Relaxed surfaces of Al2CTe (I-42d)

Miller indices refer to the conventional cell with roughly a = 5.5 Å, c = 10.1 Å. A slab's termination, or an adsorbate's site, needn't be the most stable one. Unless it was free, the lattice is the bulk crystal's, which may come from another functional.

A (102) slab with H added as an adsorbate (Al16C8HTe8, net moment 1 μB), relaxed in r2SCAN with the first 16 atoms held:
33
Lattice="5.453 0 0 0 14.8254 0 0 0 20.6486" pbc="T T F"
Te 2.702 1.867 5.812
Te 2.66 12.939 5.98
Al 1.759 4.262 6.347
C 2.735 5.799 6.426
Al 2.157 7.6 6.45
C 2.609 9.416 6.499
Al 1.181 0.036 6.87
Al 1.388 10.75 6.942
Al 4.02 9.681 7.752
Te 5.398 7.433 7.964
Te 5.326 3.67 8.113
C 5.335 11.144 8.11
Al 4.541 12.93 8.096
Al 3.409 5.684 8.229
Al 3.959 1.402 8.344
C 5.343 14.78 8.296
Al 1.212 0.425 9.762
C 2.725 1.699 9.896
Al 0.631 10.921 9.919
Al 1.893 3.529 10.138
C 2.642 5.355 10.056
Te 2.517 12.891 10.095
Te 2.61 9.13 10.241
Al 1.325 6.787 10.447
H 0.068 0.585 10.957
Al 4.166 5.649 11.244
Al 4.01 1.335 11.389
C 5.114 10.771 11.631
C 5.331 7.065 11.655
Al 4.835 8.856 11.711
Al 4.216 12.389 12.092
Te 5.427 3.448 12.189
Te 4.037 14.483 13.488
